Relaxed crystal structures

CsNbTe3 (P63mc), relaxed in r2SCAN+rVV10:
{"group": "P6_3mc", "cell": {"a": 8.06, "c": 6.347}, "sites": [["Cs", "2b", "1/3", "2/3", 0], ["Nb", "2a", 0, 0, 0.22], ["Te", "6c", 0.1656, 0.8344, 0.4958]]}

LiNb2Te4 (P3m1), relaxed in r2SCAN+rVV10:
{"group": "P3m1", "cell": {"a": 3.719, "c": 15.261}, "sites": [["Li", "1a", 0, 0, 0], ["Nb", "1a", 0, 0, 0.2453], ["Nb", "1b", "1/3", "2/3", 0.7356], ["Te", "1c", "2/3", "1/3", 0.1266], ["Te", "1c", "2/3", "1/3", 0.3625], ["Te", "1c", "2/3", "1/3", 0.6183], ["Te", "1c", "2/3", "1/3", 0.8553]]}

HgNb2Te4 (P3m1), relaxed in r2SCAN+rVV10:
{"group": "P3m1", "cell": {"a": 3.684, "c": 17.369}, "sites": [["Hg", "1a", 0, 0, 0], ["Nb", "1a", 0, 0, 0.283], ["Nb", "1b", "1/3", "2/3", 0.6889], ["Te", "1a", 0, 0, 0.5836], ["Te", "1a", 0, 0, 0.7946], ["Te", "1b", "1/3", "2/3", 0.1771], ["Te", "1b", "1/3", "2/3", 0.3883]]}

NaNb2Te4 (P3m1), relaxed in r2SCAN+rVV10:
{"group": "P3m1", "cell": {"a": 3.748, "c": 15.644}, "sites": [["Na", "1a", 0, 0, 0], ["Nb", "1a", 0, 0, 0.262], ["Nb", "1b", "1/3", "2/3", 0.7353], ["Te", "1c", "2/3", "1/3", 0.1473], ["Te", "1c", "2/3", "1/3", 0.3754], ["Te", "1c", "2/3", "1/3", 0.622], ["Te", "1c", "2/3", "1/3", 0.8504]]}

TlNb12Te16 (Cm), relaxed in r2SCAN+rVV10:
{"group": "Cm", "cell": {"a": 21.483, "b": 7.309, "c": 10.751, "beta": 120}, "sites": [["Tl", "2a", 0.0001, 0, 0.0004], ["Nb", "2a", 0.0507, 0, 0.6165], ["Nb", "2a", 0.1947, 0, 0.4898], ["Nb", "2a", 0.2581, 0, 0.9005], ["Nb", "2a", 0.5512, 0, 0.6146], ["Nb", "2a", 0.6921, 0, 0.4862], ["Nb", "2a", 0.7562, 0, 0.9012], ["Nb", "4b", 0.2459, 0.2566, 0.1018], ["Nb", "4b", 0.3054, 0.2437, 0.5107], ["Nb", "4b", 0.4502, 0.2505, 0.3917], ["Te", "2a", 0.033, 0, 0.3424], ["Te", "2a", 0.1398, 0, 0.9385], ["Te", "2a", 0.3327, 0, 0.7302], ["Te", "2a", 0.3334, 0, 0.3322], ["Te", "2a", 0.5318, 0, 0.3381], ["Te", "2a", 0.636, 0, 0.9368], ["Te", "2a", 0.8295, 0, 0.7226], ["Te", "2a", 0.8342, 0, 0.3371], ["Te", "4b", 0.1672, 0.2498, 0.6682], ["Te", "4b", 0.1672, 0.2501, 0.2709], ["Te", "4b", 0.3659, 0.2509, 0.0654], ["Te", "4b", 0.4686, 0.2485, 0.6681]]}

TlNb12As4Te12 (Cm), relaxed in r2SCAN+rVV10:
{"group": "Cm", "cell": {"a": 20.926, "b": 7.138, "c": 10.462, "beta": 120.03}, "sites": [["Tl", "2a", 0, 0, -0.0002], ["Nb", "2a", 0.0629, 0, 0.6246], ["Nb", "2a", 0.1895, 0, 0.5047], ["Nb", "2a", 0.2497, 0, 0.8733], ["Nb", "2a", 0.5623, 0, 0.6224], ["Nb", "2a", 0.6868, 0, 0.5005], ["Nb", "2a", 0.7477, 0, 0.8751], ["Nb", "4b", 0.2532, 0.2517, 0.126], ["Nb", "4b", 0.3093, 0.2491, 0.4935], ["Nb", "4b", 0.4373, 0.2505, 0.3817], ["As", "2a", 0.3332, 0, 0.3328], ["As", "2a", 0.8334, 0, 0.3347], ["As", "4b", 0.1664, 0.2502, 0.6667], ["Te", "2a", 0.0259, 0, 0.3349], ["Te", "2a", 0.1421, 0, 0.9483], ["Te", "2a", 0.3359, 0, 0.7216], ["Te", "2a", 0.5246, 0, 0.3295], ["Te", "2a", 0.639, 0, 0.9504], ["Te", "2a", 0.8318, 0, 0.7165], ["Te", "4b", 0.1629, 0.2491, 0.2753], ["Te", "4b", 0.3622, 0.2511, 0.0512], ["Te", "4b", 0.4744, 0.2499, 0.6744]]}

ZnNb2SbTe3 (Pm), relaxed in r2SCAN+rVV10:
{"group": "Pm", "cell": {"a": 6.813, "b": 3.628, "c": 7.443, "beta": 108.44}, "sites": [["Zn", "1a", 0, 0, 0], ["Nb", "1a", 0.25, 0, 0.438], ["Nb", "1b", 0.601, 0.5, 0.4205], ["Te", "1a", 0.4192, 0, 0.1376], ["Te", "1a", 0.9235, 0, 0.6286], ["Te", "1b", 0.4482, 0.5, 0.7195], ["Sb", "1b", 0.9184, 0.5, 0.2326]]}

CuNb2Te4 (P21/m), relaxed in r2SCAN+rVV10:
{"group": "P2_1/m", "cell": {"a": 13.421, "b": 3.673, "c": 7.295, "beta": 108.44}, "sites": [["Cu", "2e", 0.7993, 0.25, 0.5796], ["Nb", "2e", 0.9069, 0.25, 0.001], ["Nb", "2e", 0.4103, 0.25, 0.0129], ["Te", "2e", 1.002, 0.25, 0.712], ["Te", "2e", 0.4875, 0.25, 0.7076], ["Te", "2e", 0.2536, 0.25, 0.2188], ["Te", "2e", 0.7482, 0.25, 0.2112]]}
